Relaxed structures: Sc5Sb4Se

In Sc5Sb4Se, a fraction x of the Sb atoms was replaced by P. Every composition used one cell of 10 atoms with 4 of these sites, and the atoms and the lattice relaxed.

Sc5Sb3PSe (Cm), relaxed in PBEsol (VASP):
{"group": "Cm", "cell": {"a": 12.478, "b": 5.65, "c": 8.855, "beta": 134.55}, "sites": [["P", "2a", 0.3, 0, 0.2023], ["Sb", "2a", 0.1007, 0, 0.4104], ["Sb", "2a", 0.2067, 0.5, 0.798], ["Sb", "2a", 0.396, 0.5, 0.5994], ["Sc", "2a", 0.0214, 0, 0.02], ["Sc", "2a", 0.0778, 0.5, 0.3713], ["Sc", "2a", 0.2112, 0, 0.832], ["Sc", "2a", 0.2908, 0.5, 0.1911], ["Sc", "2a", 0.3976, 0, 0.5828], ["Se", "2a", 0.4978, 0, 0.9927]]}

Sc5Sb2P2Se (C2/m), relaxed in PBEsol (VASP):
{"group": "C2/m", "cell": {"a": 12.283, "b": 5.542, "c": 8.678, "beta": 134.8}, "sites": [["P", "4i", 0.0961, 0, 0.8016], ["Sb", "4i", 0.1954, 0.5, 0.588], ["Sc", "2a", 0, 0, 0], ["Sc", "4i", 0.1179, 0.5, 0.8293], ["Sc", "4i", 0.1836, 0, 0.5998], ["Se", "2b", 0, 0.5, 0]]}

Sc5SbP3Se (Cm), relaxed in PBEsol (VASP):
{"group": "Cm", "cell": {"a": 12.025, "b": 5.421, "c": 8.505, "beta": 134.76}, "sites": [["P", "2a", 0.1018, 0, 0.395], ["P", "2a", 0.1965, 0.5, 0.8001], ["P", "2a", 0.4025, 0.5, 0.6035], ["Sb", "2a", 0.2971, 0, 0.1937], ["Sc", "2a", 0.1192, 0.5, 0.425], ["Sc", "2a", 0.1855, 0, 0.7709], ["Sc", "2a", 0.3116, 0.5, 0.2083], ["Sc", "2a", 0.4019, 0, 0.6096], ["Sc", "2a", 0.4822, 0.5, 0.9868], ["Se", "2a", 0.0017, 0.5, 0.007]]}

Sc5P4Se (I4/m), relaxed in PBEsol (VASP):
{"group": "I4/m", "cell": {"a": 8.35, "c": 5.285}, "sites": [["P", "8h", 0.1025, 0.7017, 0], ["Sc", "2a", 0, 0, 0], ["Sc", "8h", 0.103, 0.6909, 0.5], ["Se", "2b", 0, 0, 0.5]]}
